Relaxed point defects in Ti2SiCo3 (P63/mmc)

Each is one defect in a periodic cell, named by the atoms that it adds and removes. Nearby atoms may have rearranged, and its site needn't be the most stable one. Unless it was free, the lattice is the bulk crystal's, which may come from another functional.

One interstitial O atom (Co24OSi8Ti16, net moment 3 μB), relaxed in r2SCAN with the lattice free:
49
Lattice="4.8343 0.0952 7.3219 0 -0.1903 -14.6438 -9.6687 8.2291 -7.2107" pbc="T T T"
Ti -7.262 6.73 -18.655
Co -3.675 3.222 -16.457
Co -8.433 7.385 -16.361
Co -6.074 7.398 -16.374
Ti -4.832 5.356 -15.015
Si -2.53 3.921 -14.616
Si -4.832 8.059 -14.539
Ti -7.249 6.743 -14.135
Co -2.537 2.585 -12.731
Co -3.722 4.723 -12.739
Co -4.832 6.772 -12.658
Ti 0.002 2.72 -11.484
Ti -7.236 6.825 -11.333
Si 0.002 -0.098 -10.989
Si -2.452 3.999 -10.873
Si -9.666 8.18 -10.882
Ti -4.832 5.45 -10.34
Co 0.002 1.292 -9.15
Co -1.155 3.317 -9.135
Co -2.422 5.463 -9.078
Co -8.425 7.494 -9.052
Co -3.647 3.324 -9.049
Co -6.066 7.48 -9.039
Ti 2.378 1.276 -7.768
Ti -4.832 5.335 -7.528
Si -2.3 4.016 -7.294
Si -4.832 8.179 -7.224
Ti 0.002 2.604 -6.813
Ti -7.249 6.838 -6.813
Co 1.241 0.613 -5.518
Co 3.591 0.675 -5.512
Co -2.292 2.68 -5.409
Co -1.107 4.819 -5.417
Co -3.392 4.946 -5.369
Co -4.832 6.847 -5.341
Ti 0.002 2.736 -4.002
Si -2.378 4.094 -3.551
Ti 2.462 1.347 -3.211
Ti -4.832 5.571 -3.086
Co 0.002 1.36 -1.877
Co -2.408 5.558 -1.757
Co -1.182 3.419 -1.727
Ti 2.461 1.372 -0.446
Ti 0.002 2.525 0.303
O 0.002 4.039 1.441
Co 3.598 0.708 1.804
Co 1.248 0.77 1.81
Co -1.438 5.041 1.953
Ti 2.377 1.442 4.11
